Relaxed structures from a DFT study of W on S's site in free-standing monolayer 2H-MoS2

They can include metastable forms and reference structures, such as a clean host or a free molecule. Learned potentials proposed many of the starting structures, and made any amorphous part.

A slab (Mo36S71W, charge +2), relaxed in HSE06:
108
Lattice="18.902 0 0 -9.451 16.3696 0 0 0 19" pbc="T T F"
S -0.006 1.815 7.816
S 15.66 1.78 7.913
S -1.561 4.65 7.894
S -7.78 15.421 7.895
S 7.797 15.401 7.914
S 3.128 1.838 8.016
S 12.584 1.836 8.049
S 1.581 4.518 8.015
S 14.152 4.553 8.012
S -3.16 7.294 8.02
S 0.018 7.312 8.017
S 12.589 7.277 8.045
S -4.725 10.003 8.039
S -1.567 10.017 8.039
S 11.021 9.992 8.045
S -6.289 12.714 8.02
S -3.135 12.732 8.039
S 6.308 12.709 8.05
S 9.443 12.708 8.013
S 4.698 15.444 8.035
S -4.685 15.458 8.017
S 6.289 1.834 8.061
S 9.441 1.829 8.07
S 4.721 4.544 8.062
S 7.864 4.547 8.074
S 11.007 4.548 8.06
S 3.158 7.257 8.061
S 6.295 7.264 8.073
S 9.438 7.268 8.065
S 1.59 10.011 8.056
S 4.729 9.99 8.07
S 7.867 9.987 8.06
S 0.012 12.739 8.056
S 3.157 12.727 8.062
S -1.561 15.469 8.056
S 1.575 15.468 8.062
Mo 17.287 2.751 9.321
Mo 9.451 16.324 9.323
Mo 3.155 0.009 9.524
Mo 15.757 0.003 9.528
Mo 1.454 2.659 9.535
Mo 15.756 5.444 9.533
Mo 0.01 5.456 9.524
Mo 11.018 13.651 9.533
Mo 6.301 0.004 9.595
Mo 9.455 0.008 9.614
Mo 12.612 0.011 9.599
Mo 4.688 2.728 9.6
Mo 7.862 2.731 9.621
Mo 11.024 2.735 9.614
Mo 14.199 2.743 9.558
Mo 3.131 5.424 9.599
Mo 6.288 5.449 9.624
Mo 9.444 5.456 9.619
Mo 12.6 5.457 9.591
Mo -1.573 8.184 9.572
Mo 1.579 8.182 9.595
Mo 4.721 8.171 9.62
Mo 7.872 8.179 9.619
Mo 11.021 8.182 9.602
Mo 14.175 8.183 9.586
Mo -3.149 10.914 9.589
Mo 0.007 10.915 9.6
Mo 3.159 10.912 9.614
Mo 6.306 10.908 9.614
Mo 9.451 10.911 9.592
Mo 12.599 10.913 9.586
Mo -4.724 13.643 9.572
Mo -1.57 13.646 9.6
Mo 1.586 13.647 9.609
Mo 4.741 13.645 9.599
Mo 7.9 13.654 9.559
S -1.518 4.46 11.019
S -7.922 15.551 11.02
S 3.046 1.79 11.104
S 12.635 1.838 11.137
S 15.867 1.803 11.124
S 1.498 4.472 11.104
S 14.202 4.555 11.11
S -3.14 7.247 11.11
S -0.005 7.253 11.109
S 12.607 7.275 11.143
S -4.726 10.003 11.135
S -1.576 9.995 11.135
S 11.029 10.008 11.143
S -3.158 12.735 11.135
S 9.471 12.75 11.111
S -6.319 12.755 11.11
S 6.334 12.751 11.137
S -4.747 15.466 11.11
S 4.754 15.476 11.124
S 7.92 15.57 11.126
W -0.604 1.473 11.184
S 6.266 1.815 11.154
S 9.447 1.824 11.166
S 4.695 4.53 11.162
S 7.867 4.545 11.173
S 11.033 4.554 11.16
S 3.13 7.247 11.154
S 6.294 7.268 11.173
S 9.453 7.276 11.165
S 1.575 9.998 11.152
S 4.728 9.997 11.165
S 7.885 10.006 11.16
S 0.003 12.733 11.151
S 3.166 12.738 11.156
S -1.58 15.463 11.152
S 1.589 15.47 11.156

A slab (Mo36S71W, charge +2, net moment 2 μB), relaxed in HSE06:
108
Lattice="18.902 0 0 -9.451 16.3696 0 0 0 19" pbc="T T F"
S -0.006 1.816 7.758
S 15.683 1.796 7.833
S -1.571 4.618 7.824
S -7.811 15.428 7.822
S 7.818 15.411 7.829
S 3.146 1.839 7.88
S 6.299 1.829 7.937
S 12.595 1.843 7.938
S 1.59 4.533 7.88
S 14.159 4.549 7.923
S 4.731 4.55 7.936
S -3.162 7.282 7.929
S 0.009 7.299 7.915
S 3.158 7.268 7.937
S 12.594 7.276 7.948
S -4.73 10.001 7.944
S -1.576 10.01 7.934
S 1.583 10.007 7.938
S 4.731 9.995 7.949
S 11.024 9.996 7.947
S -6.3 12.719 7.93
S -3.146 12.729 7.934
S 0.003 12.734 7.939
S 3.153 12.724 7.938
S 6.317 12.713 7.935
S 9.446 12.714 7.921
S 4.693 15.442 7.904
S -4.7 15.457 7.915
S -1.568 15.466 7.939
S 1.57 15.467 7.939
S 9.447 1.829 7.951
S 7.875 4.551 7.953
S 11.018 4.552 7.952
S 6.303 7.272 7.953
S 9.447 7.272 7.956
S 7.876 9.993 7.951
Mo 17.309 2.725 9.281
Mo 9.438 16.353 9.276
Mo 3.137 0.01 9.422
Mo 1.511 2.691 9.392
Mo 0.002 5.44 9.422
Mo 6.29 16.364 9.411
Mo 6.299 0.007 9.48
Mo 9.452 0.006 9.493
Mo 12.61 0.008 9.476
Mo 4.701 2.729 9.474
Mo 7.867 2.732 9.499
Mo 11.026 2.734 9.5
Mo 14.198 2.741 9.465
Mo 3.138 5.434 9.474
Mo 15.759 5.436 9.452
Mo 6.296 5.453 9.5
Mo 9.448 5.457 9.506
Mo 12.602 5.456 9.495
Mo -1.574 8.181 9.473
Mo 1.58 8.18 9.479
Mo 4.724 8.175 9.498
Mo 7.875 8.181 9.506
Mo 11.023 8.183 9.502
Mo 14.175 8.18 9.492
Mo -3.151 10.913 9.487
Mo 0.003 10.912 9.486
Mo 3.156 10.911 9.492
Mo 6.306 10.909 9.498
Mo 9.451 10.913 9.494
Mo 12.597 10.914 9.492
Mo -4.728 13.644 9.473
Mo -1.575 13.645 9.486
Mo 1.581 13.644 9.486
Mo 4.737 13.644 9.475
Mo 7.897 13.652 9.462
Mo 11.011 13.659 9.452
S 3.06 1.813 10.975
S 6.274 1.82 11.033
S 9.447 1.821 11.046
S 12.628 1.828 11.025
S 15.871 1.774 11.031
S -1.515 4.461 10.953
S 1.524 4.472 10.975
S 4.706 4.536 11.034
S 14.196 4.548 11.021
S -3.137 7.249 11.019
S 0.001 7.246 11.001
S 3.137 7.252 11.033
S 12.605 7.274 11.047
S -4.724 10.004 11.039
S -1.573 9.996 11.031
S 1.576 9.997 11.034
S 4.725 9.999 11.045
S 11.027 10.007 11.046
S -3.156 12.737 11.031
S 0.003 12.733 11.034
S 3.162 12.737 11.032
S 6.322 12.749 11.023
S 9.461 12.748 11.019
S -6.318 12.757 11.019
S -4.75 15.476 11.002
S -1.581 15.464 11.035
S 1.585 15.467 11.033
S 4.74 15.468 11.004
S -7.923 15.559 10.953
S 7.895 15.579 11.026
S 7.868 4.545 11.053
S 11.029 4.549 11.052
S 6.295 7.269 11.052
S 9.45 7.275 11.056
S 7.878 10.005 11.051
W -0.601 1.461 11.242

A slab (Mo36S71W, charge +1, net moment 1 μB), relaxed in HSE06:
108
Lattice="18.902 0 0 -9.451 16.3696 0 0 0 19" pbc="T T F"
S -0.004 1.817 7.774
S 3.141 1.833 7.95
S 15.666 1.789 7.854
S 1.583 4.532 7.949
S -1.562 4.631 7.864
S -7.797 15.429 7.864
S 7.807 15.4 7.853
S 6.295 1.83 8.003
S 9.444 1.828 8.013
S 12.587 1.838 7.99
S 4.728 4.549 7.999
S 7.872 4.55 8.019
S 11.017 4.551 8.012
S 14.162 4.552 7.973
S -3.158 7.286 7.984
S 0.013 7.305 7.97
S 3.157 7.264 8.002
S 6.302 7.27 8.018
S 9.447 7.272 8.019
S 12.595 7.277 8.007
S -4.728 10.002 8.004
S -1.574 10.011 7.996
S 1.582 10.007 8.001
S 4.729 9.992 8.012
S 7.875 9.993 8.011
S 11.025 9.997 8.007
S -6.295 12.72 7.984
S -3.143 12.729 7.996
S 0.002 12.733 8.001
S 3.147 12.72 7.996
S 6.309 12.709 7.989
S 9.449 12.716 7.972
S 4.68 15.434 7.951
S -4.694 15.456 7.97
S -1.568 15.465 8.001
S 1.563 15.463 7.996
Mo 17.302 2.714 9.289
Mo 9.425 16.354 9.288
Mo 6.292 16.364 9.439
Mo 3.153 0.018 9.476
Mo 6.299 0.004 9.541
Mo 12.604 0.006 9.527
Mo 1.48 2.673 9.463
Mo 4.695 2.731 9.536
Mo 14.203 2.733 9.506
Mo -3.139 5.438 9.497
Mo 3.138 5.429 9.536
Mo 0.017 5.45 9.476
Mo 12.606 5.454 9.55
Mo -4.723 8.18 9.55
Mo -1.572 8.18 9.53
Mo 1.578 8.181 9.54
Mo -6.303 10.917 9.549
Mo -3.15 10.913 9.548
Mo 0.003 10.913 9.548
Mo 9.451 10.917 9.549
Mo -4.728 13.646 9.531
Mo -1.574 13.644 9.549
Mo 1.579 13.644 9.547
Mo 4.732 13.64 9.527
Mo -7.886 13.661 9.497
Mo 7.893 13.66 9.505
Mo 9.451 0.005 9.554
Mo 7.866 2.731 9.562
Mo 11.027 2.733 9.558
Mo 6.293 5.452 9.564
Mo 9.449 5.456 9.568
Mo 4.723 8.174 9.562
Mo 7.875 8.183 9.568
Mo 11.025 8.184 9.562
Mo 3.154 10.91 9.554
Mo 6.305 10.911 9.557
S 3.052 1.808 11.043
S 15.892 1.778 11.04
S -1.505 4.439 10.976
S 1.517 4.467 11.043
S 4.75 15.474 11.043
S -7.936 15.576 10.976
S 7.91 15.599 11.039
S 6.268 1.819 11.094
S 9.449 1.82 11.106
S 12.636 1.825 11.075
S 4.7 4.532 11.097
S 7.868 4.544 11.115
S 11.035 4.547 11.109
S 14.208 4.539 11.067
S -3.134 7.242 11.072
S 0.001 7.247 11.061
S 3.134 7.248 11.094
S 6.294 7.27 11.115
S 9.452 7.276 11.116
S 12.609 7.271 11.102
S -4.725 10.004 11.097
S -1.574 9.994 11.09
S 1.576 9.997 11.096
S 4.726 10.001 11.106
S 7.88 10.011 11.108
S 11.027 10.012 11.102
S -3.158 12.738 11.09
S 0.003 12.734 11.095
S 3.163 12.739 11.091
S -6.322 12.763 11.072
S 6.324 12.758 11.074
S 9.46 12.762 11.066
S -4.75 15.475 11.061
S -1.581 15.464 11.097
S 1.587 15.467 11.091
W -0.51 1.519 11.226

A slab (Mo36S71W, net moment 2 μB), relaxed in HSE06:
108
Lattice="18.902 0 0 -9.451 16.3696 0 0 0 19" pbc="T T F"
S 0.014 1.81 7.763
S 15.679 1.77 7.82
S -1.57 4.637 7.818
S 3.171 1.805 7.892
S 4.741 4.546 7.942
S 14.175 4.547 7.939
S 1.597 4.587 7.86
S -3.163 7.285 7.947
S 0.005 7.328 7.906
S 3.165 7.288 7.934
S 1.575 10.021 7.944
S 3.136 12.725 7.945
S 6.296 12.712 7.933
S 9.459 12.717 7.94
S -7.852 15.448 7.89
S 4.684 15.431 7.908
S 7.852 15.421 7.859
S -4.714 15.454 7.95
S 6.301 1.823 7.965
S 9.447 1.823 7.975
S 12.59 1.825 7.951
S 7.884 4.544 7.974
S 11.028 4.546 7.974
S 6.311 7.272 7.963
S 9.458 7.27 7.976
S 12.603 7.273 7.972
S -4.731 10.005 7.972
S -1.584 10.02 7.954
S 4.729 10.001 7.953
S 7.882 9.994 7.962
S 11.032 9.997 7.972
S -6.303 12.729 7.962
S -3.155 12.734 7.967
S -0.01 12.739 7.96
S -1.579 15.464 7.969
S 1.558 15.462 7.956
Mo -1.577 2.731 9.249
Mo 18.873 0.028 9.365
Mo 1.532 2.738 9.366
Mo 0.022 5.476 9.407
Mo 6.298 16.341 9.409
Mo 3.137 0.007 9.462
Mo 6.292 0.004 9.511
Mo 9.448 0.001 9.517
Mo 4.7 2.73 9.487
Mo 7.87 2.729 9.523
Mo 11.033 2.726 9.518
Mo 14.204 2.717 9.466
Mo -3.128 5.442 9.463
Mo 12.615 5.449 9.512
Mo 3.15 5.455 9.463
Mo 6.3 5.454 9.51
Mo 9.456 5.453 9.525
Mo -4.721 8.181 9.515
Mo -1.573 8.188 9.484
Mo 1.579 8.194 9.477
Mo 4.727 8.184 9.5
Mo 7.879 8.182 9.517
Mo 11.031 8.181 9.524
Mo -6.304 10.917 9.52
Mo -3.153 10.916 9.515
Mo -0.002 10.917 9.502
Mo 3.15 10.913 9.498
Mo 6.302 10.911 9.499
Mo 9.453 10.913 9.507
Mo -4.733 13.646 9.509
Mo -1.58 13.645 9.515
Mo 1.572 13.642 9.503
Mo 4.721 13.633 9.478
Mo 7.877 13.641 9.462
Mo 11.012 13.66 9.484
Mo 3.151 16.367 9.486
S 15.903 1.778 10.946
S -1.47 4.445 10.942
S 3.037 1.825 10.994
S 12.642 1.813 11.038
S 1.531 4.5 10.969
S 4.7 4.544 11.035
S 14.218 4.525 11.027
S -3.126 7.246 11.035
S 0.009 7.258 11.002
S 3.139 7.262 11.028
S -1.572 9.995 11.049
S 1.576 9.999 11.041
S 4.725 10.004 11.047
S 3.156 12.733 11.042
S 6.308 12.747 11.028
S 9.442 12.753 11.033
S -7.939 15.55 10.992
S -4.755 15.476 11.04
S 4.748 15.461 11.004
S 7.898 15.518 10.968
S 6.266 1.825 11.054
S 9.453 1.818 11.067
S 7.869 4.547 11.068
S 11.042 4.542 11.067
S 6.294 7.274 11.057
S 9.453 7.275 11.071
S 12.614 7.266 11.066
S -4.724 10.003 11.064
S 7.874 10.01 11.056
S 11.023 10.009 11.066
S -3.159 12.737 11.061
S 0.001 12.732 11.055
S -6.323 12.757 11.052
S -1.584 15.464 11.063
S 1.585 15.461 11.051
W -0.264 1.971 11.237

A slab (Mo36S71W, net moment 2 μB), relaxed in HSE06:
108
Lattice="18.902 0 0 -9.451 16.3696 0 0 0 19" pbc="T T F"
S -0.002 1.834 7.762
S -7.806 15.425 7.825
S 7.788 15.415 7.814
S 3.191 1.819 7.858
S 6.316 1.824 7.933
S 12.579 1.826 7.934
S 15.701 1.816 7.859
S -1.576 4.569 7.895
S 1.571 4.576 7.887
S 4.732 4.563 7.936
S 14.168 4.56 7.946
S 6.29 12.713 7.942
S 9.45 12.731 7.941
S -4.688 15.44 7.912
S 4.668 15.436 7.902
S -1.569 15.451 7.946
S 1.553 15.45 7.943
S 9.447 1.823 7.952
S 7.878 4.558 7.961
S 11.022 4.558 7.964
S -3.158 7.27 7.971
S -0.007 7.287 7.95
S 3.149 7.277 7.959
S 6.301 7.285 7.97
S 9.45 7.285 7.978
S 12.597 7.283 7.978
S -4.734 9.999 7.981
S -1.585 9.997 7.972
S 1.568 9.998 7.966
S 4.721 9.997 7.97
S 7.875 10.006 7.972
S 11.023 10.007 7.978
S -6.31 12.722 7.958
S -3.153 12.717 7.96
S -0.01 12.719 7.96
S 3.132 12.714 7.951
Mo 9.437 16.367 9.249
Mo 3.169 0.017 9.413
Mo 15.717 0.005 9.403
Mo 1.564 2.694 9.364
Mo 17.338 2.68 9.367
Mo 6.303 0.001 9.48
Mo 9.445 -0.001 9.497
Mo 4.722 2.732 9.46
Mo 7.873 2.731 9.498
Mo 11.022 2.729 9.5
Mo 14.174 2.726 9.465
Mo 0 5.44 9.462
Mo 3.139 5.438 9.48
Mo 15.761 5.43 9.492
Mo 6.297 5.459 9.505
Mo 9.449 5.461 9.517
Mo 12.601 5.456 9.513
Mo -1.579 8.174 9.514
Mo 1.57 8.176 9.508
Mo 4.719 8.18 9.517
Mo 7.873 8.191 9.523
Mo 11.023 8.191 9.529
Mo 14.175 8.178 9.528
Mo -3.156 10.91 9.521
Mo -0.007 10.906 9.515
Mo 3.143 10.908 9.512
Mo 6.295 10.918 9.513
Mo 9.447 10.929 9.515
Mo 12.593 10.922 9.525
Mo -4.731 13.645 9.492
Mo -1.581 13.639 9.505
Mo 1.566 13.637 9.5
Mo 4.713 13.639 9.48
Mo -7.889 13.677 9.473
Mo 7.868 13.662 9.459
Mo 3.134 16.367 9.475
S 7.899 15.59 10.934
S 3.086 1.817 10.968
S 6.279 1.82 11.027
S 9.446 1.818 11.047
S 12.614 1.814 11.028
S 15.81 1.796 10.968
S -1.52 4.438 10.997
S 1.531 4.451 10.989
S 4.709 4.53 11.03
S 14.189 4.523 11.039
S -0.001 7.24 11.041
S 3.136 7.244 11.05
S 3.149 12.738 11.046
S -6.325 12.774 11.044
S 6.305 12.765 11.032
S 9.439 12.78 11.029
S -4.745 15.483 11.008
S -1.585 15.465 11.043
S 1.573 15.463 11.04
S 4.729 15.473 10.998
S -7.93 15.629 10.956
S 7.867 4.543 11.055
S 11.027 4.54 11.058
S -3.141 7.24 11.059
S 6.293 7.271 11.064
S 9.446 7.276 11.072
S 12.6 7.268 11.072
S -4.731 10.005 11.072
S -1.579 9.994 11.065
S 1.57 9.993 11.061
S 4.719 10.004 11.062
S 7.871 10.019 11.065
S 11.017 10.019 11.072
S -3.162 12.741 11.054
S -0.006 12.733 11.055
W -0.01 1.516 11.238

A slab (Mo36S71W), relaxed in HSE06:
108
Lattice="18.902 0 0 -9.451 16.3696 0 0 0 19" pbc="T T F"
S -0.166 1.738 7.631
S 1.583 4.769 7.7
S 3.324 1.705 7.871
S 15.706 1.823 7.915
S -1.638 4.557 7.859
S -0.027 7.342 7.919
S 7.786 15.412 7.867
S 6.342 1.81 8.02
S 9.467 1.816 8.017
S 12.59 1.819 7.992
S 4.765 4.529 7.977
S 7.888 4.552 8.018
S 11.019 4.553 8.017
S 14.141 4.552 7.972
S -3.181 7.297 7.974
S 3.173 7.283 7.975
S 6.31 7.281 8.015
S 9.453 7.285 8.029
S 12.586 7.289 8.018
S -4.745 10.023 8.029
S -1.593 10.027 7.999
S 1.572 10.012 7.992
S 4.725 9.996 8.01
S 7.882 10.008 8.024
S 11.026 10.017 8.035
S -6.323 12.749 8.043
S -3.154 12.733 8.031
S -0.007 12.731 8.014
S 3.136 12.72 8.001
S 6.282 12.708 7.987
S 9.475 12.741 8.005
S -4.69 15.44 8.032
S 4.683 15.443 7.961
S -7.799 15.461 7.971
S -1.562 15.452 8.024
S 1.565 15.453 8.007
Mo 1.509 2.712 8.897
Mo 18.866 0.03 9.332
Mo -1.532 2.701 9.37
Mo -0.05 5.451 9.372
Mo 15.737 0.004 9.462
Mo 4.747 2.725 9.547
Mo 14.189 2.73 9.512
Mo 3.146 5.404 9.46
Mo 15.743 5.444 9.483
Mo -1.586 8.185 9.514
Mo 1.565 8.167 9.506
Mo 4.718 13.64 9.532
Mo 7.869 13.652 9.5
Mo 3.15 16.368 9.538
Mo 3.227 0.018 9.593
Mo 7.901 2.73 9.565
Mo 11.04 2.729 9.56
Mo 6.298 5.456 9.554
Mo 9.453 5.463 9.572
Mo 12.6 5.46 9.553
Mo 4.72 8.175 9.553
Mo 7.876 8.19 9.573
Mo 11.023 8.195 9.579
Mo 14.17 8.188 9.557
Mo -6.312 10.93 9.589
Mo -3.156 10.913 9.571
Mo -0.004 10.905 9.552
Mo 3.145 10.903 9.552
Mo 6.295 10.913 9.559
Mo 9.449 10.932 9.573
Mo -4.722 13.641 9.584
Mo -1.569 13.636 9.574
Mo 1.574 13.634 9.557
Mo -7.899 13.695 9.565
Mo -3.125 16.36 9.578
Mo 0.012 16.366 9.568
S 1.443 4.242 10.774
W 1.072 1.758 10.94
S 15.863 1.82 10.999
S -1.528 4.47 10.957
S -0.011 7.201 11.007
S 3.114 7.202 11.044
S 7.903 15.546 10.968
S 6.332 1.834 11.104
S 9.475 1.819 11.114
S 12.641 1.819 11.087
S 4.686 4.544 11.068
S 11.039 4.547 11.111
S 14.207 4.538 11.068
S 7.873 4.552 11.113
S -3.135 7.242 11.066
S 6.288 7.271 11.11
S 9.449 7.28 11.124
S 12.609 7.272 11.113
S -4.727 9.999 11.12
S -1.572 9.977 11.095
S 1.569 9.967 11.085
S 4.714 9.994 11.104
S 7.868 10.017 11.115
S 11.015 10.017 11.131
S -3.143 12.722 11.126
S 0.009 12.716 11.111
S 3.157 12.727 11.096
S -6.332 12.769 11.124
S 6.306 12.759 11.079
S 9.42 12.78 11.094
S -4.687 15.434 11.132
S -1.552 15.455 11.125
S 1.594 15.456 11.104
S 4.749 15.475 11.059
S -7.937 15.653 11.108
S 3.41 1.698 11.369

A slab (Mo36S71W, charge -1, net moment 3 μB), relaxed in r2SCAN+rVV10:
108
Lattice="19.0338 0 0 -9.5169 16.4837 0 0 0 19" pbc="T T F"
S -0.001 1.831 7.771
S 3.219 1.809 7.818
S 15.818 1.81 7.822
S -1.591 4.627 7.822
S 1.589 4.63 7.82
S -7.891 15.539 7.822
S 7.889 15.539 7.822
S 6.359 1.83 7.906
S 9.517 1.83 7.925
S 12.675 1.83 7.907
S 4.766 4.583 7.897
S 7.933 4.578 7.926
S 11.1 4.578 7.926
S 14.268 4.582 7.897
S -3.179 7.338 7.906
S 3.179 7.338 7.907
S 6.346 7.328 7.926
S 9.517 7.325 7.933
S 12.687 7.328 7.926
S -0.001 7.364 7.883
S -4.758 10.073 7.926
S -1.587 10.083 7.918
S 1.587 10.083 7.918
S 4.758 10.073 7.926
S 7.929 10.07 7.926
S 11.104 10.07 7.926
S -6.337 12.808 7.907
S -3.164 12.814 7.918
S 0 12.82 7.923
S 3.164 12.814 7.918
S 6.337 12.808 7.907
S 9.517 12.811 7.897
S -4.726 15.548 7.883
S 4.726 15.548 7.884
S -1.577 15.563 7.918
S 1.576 15.563 7.918
Mo -1.587 2.748 9.319
Mo 1.59 2.749 9.312
Mo 9.517 16.481 9.317
Mo 4.749 2.741 9.435
Mo 14.285 2.741 9.435
Mo -3.163 5.489 9.435
Mo -0.002 5.505 9.401
Mo 3.162 5.489 9.435
Mo -7.93 13.747 9.436
Mo 7.93 13.746 9.435
Mo -6.335 16.478 9.401
Mo 6.336 16.478 9.402
Mo 7.928 2.744 9.478
Mo 11.106 2.744 9.478
Mo 6.34 5.491 9.473
Mo 9.517 5.492 9.485
Mo 12.693 5.491 9.473
Mo -4.755 8.24 9.478
Mo -1.585 8.245 9.461
Mo 1.585 8.245 9.461
Mo 4.755 8.24 9.478
Mo 7.929 8.242 9.486
Mo 11.104 8.242 9.486
Mo -6.344 10.992 9.478
Mo -3.171 10.989 9.479
Mo 0 10.99 9.478
Mo 3.171 10.989 9.479
Mo 6.344 10.992 9.478
Mo 9.517 10.994 9.473
Mo -4.755 13.735 9.461
Mo -1.585 13.735 9.478
Mo 1.585 13.735 9.478
Mo 4.755 13.735 9.46
Mo -3.17 16.481 9.46
Mo 0 16.481 9.479
Mo 3.17 16.48 9.461
S 3.07 1.825 10.947
S 15.962 1.824 10.949
S -1.531 4.495 10.949
S 1.528 4.493 10.946
S -7.976 15.659 10.948
S 7.975 15.657 10.948
S 6.316 1.829 11.015
S 9.517 1.829 11.035
S 12.717 1.829 11.015
S 4.731 4.563 11.003
S 7.922 4.574 11.035
S 11.112 4.574 11.035
S 14.302 4.562 11.004
S -3.157 7.302 11.015
S 0 7.304 10.997
S 3.157 7.302 11.015
S 6.337 7.32 11.035
S 9.517 7.325 11.041
S 12.697 7.319 11.035
S -4.757 10.073 11.035
S -1.585 10.066 11.03
S 1.585 10.066 11.03
S 4.757 10.074 11.035
S 7.932 10.082 11.035
S 11.102 10.082 11.035
S -6.357 12.845 11.015
S -3.178 12.824 11.03
S 0 12.82 11.035
S 3.178 12.825 11.03
S 6.357 12.845 11.015
S 9.517 12.851 11.004
S -4.778 15.579 10.997
S -1.593 15.57 11.03
S 1.592 15.569 11.03
S 4.777 15.578 10.997
W 0.013 1.833 11.229

A slab (Mo36S71W, charge -1, net moment 1 μB), relaxed in r2SCAN+rVV10:
108
Lattice="19.0338 0 0 -9.5169 16.4837 0 0 0 19" pbc="T T F"
S 3.338 1.742 7.823
S 15.698 1.743 7.823
S 6.418 1.801 7.951
S 9.517 1.809 7.972
S 12.616 1.802 7.951
S 0 1.928 8.005
S 4.782 4.605 7.983
S 7.943 4.598 7.988
S 11.091 4.598 7.988
S 14.252 4.605 7.983
S -1.597 4.664 7.97
S 1.597 4.663 7.971
S -3.188 7.337 8.047
S 3.188 7.336 8.047
S 6.354 7.363 8.028
S 9.517 7.366 8.025
S 12.681 7.363 8.028
S -6.358 12.84 8.041
S -3.166 12.789 8.032
S 0.001 12.777 8.032
S 3.167 12.789 8.032
S 6.359 12.84 8.041
S -4.718 15.521 7.983
S -1.567 15.521 7.99
S 1.569 15.521 7.99
S 4.72 15.521 7.983
S -7.94 15.609 8.004
S 7.941 15.609 8.004
S 0 7.326 8.06
S -1.588 10.049 8.06
S 1.588 10.049 8.06
S -4.768 10.087 8.053
S 4.768 10.086 8.053
S 7.938 10.114 8.05
S 11.096 10.114 8.05
S 9.517 12.868 8.052
Mo 1.865 2.759 9.393
Mo 17.17 2.761 9.393
Mo 3.229 0.01 9.511
Mo 15.806 0.01 9.511
Mo 0 0.106 9.546
Mo 4.84 2.718 9.486
Mo 7.955 2.74 9.528
Mo 11.079 2.74 9.528
Mo 14.194 2.718 9.486
Mo -3.138 16.465 9.532
Mo 0.001 16.463 9.543
Mo 3.139 16.465 9.532
Mo -0.001 5.501 9.606
Mo 3.194 5.482 9.567
Mo 6.363 5.505 9.551
Mo 9.517 5.509 9.553
Mo 12.671 5.506 9.551
Mo 15.84 5.483 9.566
Mo -1.589 8.223 9.618
Mo 1.59 8.222 9.618
Mo 4.772 8.251 9.602
Mo 7.936 8.268 9.591
Mo 11.098 8.268 9.591
Mo 14.263 8.252 9.601
Mo -6.351 11.017 9.607
Mo -3.172 10.98 9.608
Mo 0 10.966 9.61
Mo 3.173 10.98 9.608
Mo 6.351 11.017 9.607
Mo 9.517 11.033 9.609
Mo -4.744 13.73 9.578
Mo -1.578 13.714 9.578
Mo 1.58 13.714 9.578
Mo 4.745 13.73 9.578
Mo -7.929 13.798 9.589
Mo 7.93 13.798 9.589
W 0.001 2.551 10.938
S 3.269 1.819 11.054
S 6.384 1.819 11.079
S 9.517 1.821 11.092
S 12.651 1.819 11.079
S 15.767 1.82 11.053
S -1.584 4.498 11.144
S 1.583 4.497 11.143
S 4.8 4.539 11.081
S 14.234 4.539 11.081
S 7.941 4.571 11.097
S 11.093 4.571 11.097
S 6.36 7.319 11.137
S 9.517 7.329 11.134
S 12.674 7.319 11.137
S -3.166 12.822 11.146
S 0.001 12.811 11.147
S 3.167 12.822 11.146
S -6.349 12.869 11.149
S 6.349 12.869 11.149
S -4.733 15.579 11.097
S -1.576 15.562 11.111
S 1.577 15.562 11.11
S 4.735 15.58 11.097
S -7.931 15.707 11.107
S 7.932 15.707 11.107
S -3.194 7.296 11.151
S 0 7.307 11.177
S 3.195 7.295 11.151
S -4.769 10.082 11.162
S -1.591 10.058 11.169
S 1.591 10.058 11.169
S 4.77 10.082 11.162
S 7.937 10.099 11.159
S 11.098 10.099 11.159
S 9.517 12.892 11.15
